Relaxed crystal structures

In2Cr3O12 (Pbcn), relaxed in r2SCAN:
{"group": "Pbcn", "cell": {"a": 12.679, "b": 9.327, "c": 9.361}, "sites": [["In", "8d", 0.1201, 0.251, 0.0428], ["Cr", "4c", 0, 0.5268, 0.25], ["Cr", "8d", 0.148, 0.0932, 0.379], ["O", "8d", 0.0301, 0.1572, 0.4058], ["O", "8d", 0.0476, 0.3737, 0.878], ["O", "8d", 0.0943, 0.4242, 0.1877], ["O", "8d", 0.1473, 0.0819, 0.8962], ["O", "8d", 0.1861, 0.1318, 0.2163], ["O", "8d", 0.2289, 0.1635, 0.4955]]}

In2Cr3O12 (R-3), relaxed in r2SCAN:
{"group": "R-3", "cell": {"a": 9, "c": 24.253}, "sites": [["In", "6c", 0, 0, 0.1473], ["In", "6c", 0, 0, 0.3581], ["Cr", "18f", 0.2851, -0.0017, 0.2493], ["O", "18f", 0.1403, 0.9229, 0.2004], ["O", "18f", 0.1959, 0.0048, 0.3073], ["O", "18f", 0.4398, 0.1919, 0.2338], ["O", "18f", 0.3627, 0.8695, 0.2563]]}

In2Cr3O12 (Ia-3d), relaxed in r2SCAN:
{"group": "Ia-3d", "cell": {"a": 12.7}, "sites": [["In", "16a", 0, 0, 0], ["Cr", "24d", 0.375, 0, 0.25], ["O", "96h", 0.9513, 0.0441, 0.1557]]}

BiInO4 (P-421m), relaxed in r2SCAN:
{"group": "P-42_1m", "cell": {"a": 4.916, "c": 6.654}, "sites": [["In", "2c", 0, 0.5, 0.1221], ["Bi", "2c", 0, 0.5, 0.6293], ["O", "4e", 0.3071, 0.8071, 0.1328], ["O", "4e", 0.3064, 0.8064, 0.618]]}

In2Cr3O12 (P213), relaxed in r2SCAN:
{"group": "P2_13", "cell": {"a": 10.62}, "sites": [["In", "4a", 0.335, 0.335, 0.335], ["In", "4a", 0.6062, 0.6062, 0.6062], ["Cr", "12b", 0.2075, 0.3773, 0.0191], ["O", "12b", 0.2964, 0.2679, 0.9583], ["O", "12b", 0.0593, 0.3355, 0.0059], ["O", "12b", 0.2306, 0.5097, 0.9436], ["O", "12b", 0.2404, 0.3961, 0.1684]]}

In2Cr3O12 (P21/c), relaxed in r2SCAN:
{"group": "P2_1/n", "cell": {"a": 9.066, "b": 9.369, "c": 12.671, "beta": 89.03}, "sites": [["In", "4e", 0.2528, 0.0306, 0.1172], ["In", "4e", 0.2477, 0.4657, 0.8807], ["Cr", "4e", 0.5333, 0.2516, 0.0107], ["Cr", "4e", 0.103, 0.3769, 0.1501], ["Cr", "4e", 0.1058, 0.1181, 0.8565], ["O", "4e", 0.1346, 0.414, 0.0261], ["O", "4e", 0.2117, 0.079, 0.9556], ["O", "4e", 0.41, 0.8755, 0.0685], ["O", "4e", 0.3248, 0.6659, 0.9396], ["O", "4e", 0.4315, 0.1842, 0.1067], ["O", "4e", 0.436, 0.3648, 0.9426], ["O", "4e", 0.0686, 0.8866, 0.1064], ["O", "4e", 0.0667, 0.5799, 0.8181], ["O", "4e", 0.1213, 0.2051, 0.1703], ["O", "4e", 0.1504, 0.2782, 0.8151], ["O", "4e", 0.2176, 0.4674, 0.2236], ["O", "4e", 0.1325, 0.0018, 0.7621]]}
